Relaxed point defects in Cu3Al (Fm-3m)

Each is one defect in a periodic cell, named by the atoms that it adds and removes. Nearby atoms may have rearranged, and its site needn't be the most stable one. Unless it was free, the lattice is the bulk crystal's, which may come from another functional.

As in place of one Al atom (Al15AsCu48), relaxed in r2SCAN:
64
Lattice="-5.7816 5.7816 -5.7816 5.7816 5.7816 -5.7816 5.7816 -5.7816 -5.7816" pbc="T T T"
Cu 4.35 4.35 -15.89
Cu 7.213 1.454 -12.995
Cu 7.213 4.327 -12.995
Cu 4.35 4.35 -13.018
Cu 1.454 7.213 -12.995
Cu 4.327 7.213 -12.995
Al 2.891 0.01 -11.553
Al 0.01 2.891 -11.553
Cu 2.891 2.891 -11.646
Al 5.772 2.891 -11.553
Al 2.891 5.772 -11.553
Cu 7.213 -1.431 -10.109
Cu 7.236 1.431 -10.132
Cu 10.109 1.431 -10.132
Cu 1.456 1.456 -10.107
Cu 4.325 1.456 -10.107
Cu 1.456 4.325 -10.107
Cu 4.325 4.325 -10.107
Cu -1.431 7.213 -10.109
Cu 1.431 7.236 -10.132
Cu 1.431 10.109 -10.132
Cu 2.891 -0.083 -8.672
Al 0.01 0.01 -8.672
Al 5.772 0.01 -8.672
Cu 8.672 0 -8.672
Cu -0.083 2.891 -8.672
As 2.891 2.891 -8.672
Cu 5.865 2.891 -8.672
Al 0.01 5.772 -8.672
Al 5.772 5.772 -8.672
Cu 2.891 5.865 -8.672
Cu 0 8.672 -8.672
Cu 4.35 -4.327 -7.213
Cu 4.35 -1.454 -7.213
Cu 7.213 -1.431 -7.236
Cu 1.456 1.456 -7.238
Cu 4.325 1.456 -7.238
Cu 1.456 4.325 -7.238
Cu 4.325 4.325 -7.238
Cu -4.327 4.35 -7.213
Cu -1.454 4.35 -7.213
Cu -1.431 7.213 -7.236
Cu 2.891 -2.891 -5.782
Cu 0 0 -5.782
Al 2.891 0.01 -5.792
Cu 5.782 0 -5.782
Cu -2.891 2.891 -5.782
Al 0.01 2.891 -5.792
Al 5.772 2.891 -5.792
Cu 0 5.782 -5.782
Al 2.891 5.772 -5.792
Cu 2.891 2.891 -5.699
Cu 1.454 -1.431 -4.35
Cu 4.327 -1.431 -4.35
Cu -1.431 1.454 -4.35
Cu -1.431 4.327 -4.35
Cu 1.431 1.431 -4.327
Al 2.891 -2.891 -2.891
Cu 2.891 0 -2.891
Al -2.891 2.891 -2.891
Cu 0 2.891 -2.891
Al 2.891 2.891 -2.891
Cu 1.431 1.431 -1.454
Cu 0 0 0
